Relaxed surfaces of LaCaFeCuO5 (P4mm)

Miller indices refer to the conventional cell with roughly a = 3.8 Å, c = 7.7 Å. A slab's termination, or an adsorbate's site, needn't be the most stable one. Unless it was free, the lattice is the bulk crystal's, which may come from another functional.

A (102) slab (8 Ca, 8 Cu, 8 Fe, 8 La and 40 O atoms), relaxed in r2SCAN+U with the first 30 atoms held:
72
Lattice="7.6806 0 0 0 10.6801 0 0 0 26.1441" pbc="T T F"
Cu 1.92 2.54 11.579
Cu 5.76 2.54 11.579
La 0 5.187 11.555
La 3.84 5.187 11.555
Ca 0 0.018 11.732
Ca 3.84 0.018 11.732
O 0 2.612 11.653
O 3.84 2.612 11.653
Fe 1.92 8.133 11.841
Fe 5.76 8.133 11.841
O 0 8.367 12.083
O 3.84 8.367 12.083
O 1.92 1.231 12.987
O 5.76 1.231 12.987
O 1.92 4.065 13.157
O 5.76 4.065 13.157
O 1.92 6.986 13.417
O 5.76 6.986 13.417
La 0 2.426 14.224
La 3.84 2.426 14.224
Cu 1.92 10.459 14.248
Cu 5.76 10.459 14.248
O 0 10.53 14.321
O 3.84 10.53 14.321
Ca 0 7.936 14.401
Ca 3.84 7.936 14.401
Fe 1.92 5.372 14.51
Fe 5.76 5.372 14.51
O 0 5.605 14.751
O 3.84 5.605 14.751
O 1.92 8.966 8.141
O 5.76 8.966 8.141
O 1.92 1.826 8.322
O 5.76 1.826 8.322
Fe 1.92 0.081 8.903
Fe 5.76 0.081 8.903
Ca 0 2.644 9.018
Ca 3.84 2.644 9.018
Cu 1.92 5.308 8.951
Cu 5.76 5.308 8.951
O 0 5.475 8.951
O 3.84 5.475 8.951
La 0 8.239 9.19
La 3.84 8.239 9.19
O 0 0.134 9.355
O 3.84 0.134 9.355
O 1.92 4.013 10.38
O 5.76 4.013 10.38
O 1.92 6.79 10.533
O 5.76 6.79 10.533
O 1.92 9.735 10.795
O 5.76 9.735 10.795
O 1.92 2.169 15.654
O 5.76 2.169 15.654
O 1.92 9.158 15.675
O 5.76 9.157 15.675
O 1.92 5.608 16.574
O 5.76 5.608 16.574
Cu 1.92 7.526 16.759
Cu 5.76 7.526 16.759
La 0 10.176 16.958
La 3.84 10.176 16.958
O 0 7.77 17.117
O 3.84 7.77 17.117
Ca 0 5.197 17.287
Ca 3.84 5.197 17.287
Fe 1.92 2.302 17.506
Fe 5.76 2.302 17.507
O 0 2.906 17.736
O 3.84 2.906 17.736
O 1.92 0.484 17.948
O 5.76 0.484 17.948

A (110) slab (4 Ca, 4 Cu, 4 Fe, 4 La and 20 O atoms), relaxed in r2SCAN+U with the first 14 atoms held:
36
Lattice="5.431 0 0 0 7.421 0 0 0 26.502" pbc="T T F"
La 2.716 0.044 11.893
O 0 0.416 11.893
Fe 0 2.297 11.893
Ca 2.716 4.001 11.893
Cu 0 5.643 11.893
O 1.358 2.633 13.251
O 4.073 2.633 13.251
O 1.358 5.746 13.251
O 4.073 5.746 13.251
La 0 0.044 14.609
O 2.716 0.416 14.609
Fe 2.716 2.297 14.609
Ca 0 4.001 14.609
Cu 2.716 5.643 14.609
O 4.431 2.18 8.125
O 1.038 5.874 8.153
Ca 0.014 4.05 9.108
La 0.042 0.213 9.189
Fe 2.98 2.218 9.248
Cu 2.554 5.76 9.199
O 2.777 0.39 9.529
O 1.354 2.587 10.259
O 4.177 5.689 10.277
O 4.097 2.754 10.66
O 1.473 5.634 10.753
O 4.189 5.633 15.749
O 1.381 2.753 15.841
O 4.069 2.587 16.243
O 1.461 5.69 16.225
O 0.06 0.39 16.973
La 2.757 0.214 17.314
Fe 0.264 2.218 17.254
Cu 5.269 5.761 17.303
Ca 2.729 4.051 17.394
O 3.753 5.875 18.349
O 1.715 2.181 18.376

A (101) slab (8 Ca, 8 Cu, 8 Fe, 8 La and 40 O atoms), relaxed in r2SCAN+U with the first 28 atoms held:
72
Lattice="7.6806 0 0 3.8403 8.3558 0 0 0 29.2827" pbc="T T F"
Cu 1.92 4.129 12.099
Cu 5.76 4.129 12.099
O 3.84 4.22 12.146
O 7.681 4.22 12.146
O 1.92 0.573 12.42
O 5.76 0.573 12.42
Ca 3.84 1.788 13.049
Ca 7.681 1.788 13.049
O 5.76 6.078 13.107
O 9.601 6.078 13.107
O 1.92 3.338 13.851
O 5.76 3.338 13.851
Fe 5.76 7.748 13.971
Fe 9.601 7.748 13.971
O 3.84 8.046 14.126
O 7.681 8.046 14.126
La 3.84 4.865 14.641
La 7.681 4.865 14.641
Cu 1.92 2.364 15.509
Cu 5.76 2.364 15.509
O 3.84 2.455 15.556
O 7.681 2.455 15.556
O 5.76 7.164 15.831
O 9.601 7.164 15.831
Ca 3.84 0.023 16.46
Ca 7.681 0.023 16.46
O 5.76 4.313 16.517
O 9.601 4.313 16.517
La 7.681 0.454 8.432
O 3.84 6.205 8.42
Cu 5.752 5.955 8.725
Cu 9.609 5.955 8.725
O 1.664 2.074 8.839
O 6.016 2.074 8.839
O 7.681 5.818 8.889
Ca 3.84 3.425 9.406
Ca 7.681 3.576 9.669
O 5.62 7.698 9.943
O 9.742 7.698 9.943
O 5.615 4.87 10.34
O 9.746 4.871 10.34
Fe 1.978 1.128 10.569
Fe 5.703 1.128 10.569
O 7.681 1.422 10.737
O 3.84 1.586 10.701
La 7.681 6.644 11.148
La 3.84 6.553 11.311
O 1.978 1.495 17.198
O 5.703 1.495 17.198
O 7.681 5.98 17.199
Fe 5.784 6.003 17.397
Fe 9.578 6.003 17.397
O 3.84 6.219 17.619
La 7.681 3.242 17.857
La 3.84 3.001 18.071
O 7.681 0.811 18.811
O 3.84 0.624 18.856
Cu 1.918 0.72 18.967
Cu 5.762 0.72 18.967
O 5.993 5.926 19.38
O 9.369 5.926 19.38
O 1.741 2.978 19.595
O 5.94 2.978 19.595
Ca 3.84 6.873 19.887
Ca 7.681 7.318 20.366
Fe 5.808 4.543 20.601
Fe 9.553 4.543 20.601
O 1.653 0.092 20.789
O 6.028 0.092 20.789
O 3.84 4.716 20.877
La 7.681 1.664 21.081
O 7.681 4.427 21.329

A (201) slab (12 Ca, 12 Cu, 12 Fe, 12 La and 60 O atoms, net moment 0.1 μB), relaxed in r2SCAN+U with the first 40 atoms held:
108
Lattice="7.6806 0 0 3.8403 15.3309 0 0 0 26.7936" pbc="T T F"
La 3.84 13.45 11.538
La 7.681 13.45 11.538
O 1.92 6.144 11.631
O 5.76 6.144 11.631
Fe 5.76 7.965 12.102
Fe 9.601 7.965 12.102
O 1.92 0.625 12.186
O 5.76 0.625 12.186
O 3.84 8.29 12.186
O 7.681 8.29 12.186
Ca 3.84 1.949 12.529
Ca 7.681 1.949 12.529
Cu 5.76 11.205 12.94
Cu 9.601 11.205 12.94
O 1.92 3.639 12.966
O 5.76 3.639 12.966
O 3.84 11.304 12.966
O 7.681 11.304 12.966
La 3.84 5.303 13.397
La 7.681 5.303 13.397
O 5.76 13.329 13.49
O 9.601 13.329 13.49
O 3.84 0.144 14.045
O 7.681 0.144 14.045
O 5.76 7.809 14.045
O 9.601 7.809 14.045
Fe 5.76 15.15 13.961
Fe 9.601 15.15 13.961
Ca 3.84 9.134 14.388
Ca 7.681 9.134 14.388
Cu 1.92 3.058 14.799
Cu 5.76 3.058 14.799
O 3.84 3.158 14.825
O 7.681 3.158 14.825
O 5.76 10.823 14.825
O 9.601 10.823 14.825
O 1.92 5.182 15.349
O 5.76 5.182 15.349
La 3.84 12.488 15.256
La 7.681 12.488 15.256
O 1.66 1.203 8.309
O 6.019 1.198 8.308
O 3.844 9.068 8.34
La 3.839 14.909 8.259
O 7.685 8.957 8.384
Ca 3.845 2.489 8.516
O 1.919 6.779 8.486
O 5.776 6.78 8.49
Fe 5.733 8.634 8.503
Fe 9.638 8.634 8.501
Ca 7.678 2.896 8.902
O 3.84 12.465 9.008
O 5.551 4.047 9.183
O 2.123 4.051 9.196
Cu 5.777 12.27 9.252
Cu 9.584 12.27 9.252
O 7.681 12.236 9.435
La 3.849 5.912 9.571
La 7.691 6.378 9.743
O 5.606 14.232 10.009
O 9.754 14.23 10.011
Fe 5.713 0.75 10.234
Fe 1.967 0.751 10.232
O 3.84 1.178 10.294
O 7.68 1.1 10.351
O 5.781 8.883 10.374
O 9.582 8.88 10.372
Ca 3.841 10.094 10.585
Ca 7.682 10.136 10.563
O 7.688 4.072 11.035
Cu 1.951 3.917 11.062
Cu 5.73 3.913 11.056
O 5.681 11.728 11.122
O 9.681 11.726 11.121
O 3.834 4.077 11.299
Fe 1.925 6.989 15.877
Fe 5.756 6.989 15.877
O 3.84 7.355 15.977
O 5.735 15.067 15.951
O 9.626 15.066 15.95
O 7.681 7.342 16.131
Ca 3.841 1.097 16.349
Ca 7.68 1.148 16.334
O 3.841 10.31 16.5
Cu 5.769 10.193 16.643
Cu 9.592 10.193 16.644
O 7.68 10.273 16.58
O 1.908 2.697 16.693
O 5.772 2.697 16.693
La 3.841 4.555 17.025
La 7.68 4.675 17.089
O 5.456 12.459 17.173
O 9.906 12.459 17.173
Fe 5.73 14.251 17.631
Fe 9.631 14.251 17.631
O 2.049 6.247 17.775
O 5.632 6.247 17.775
O 7.681 14.493 17.874
Ca 7.681 8.595 18.131
O 3.84 14.664 18.085
Ca 3.84 7.82 18.191
O 5.497 9.522 18.47
O 9.864 9.522 18.47
Cu 1.91 2.603 18.626
Cu 5.771 2.603 18.626
O 3.84 2.787 18.628
La 3.841 11.237 18.6
O 7.681 2.926 18.675
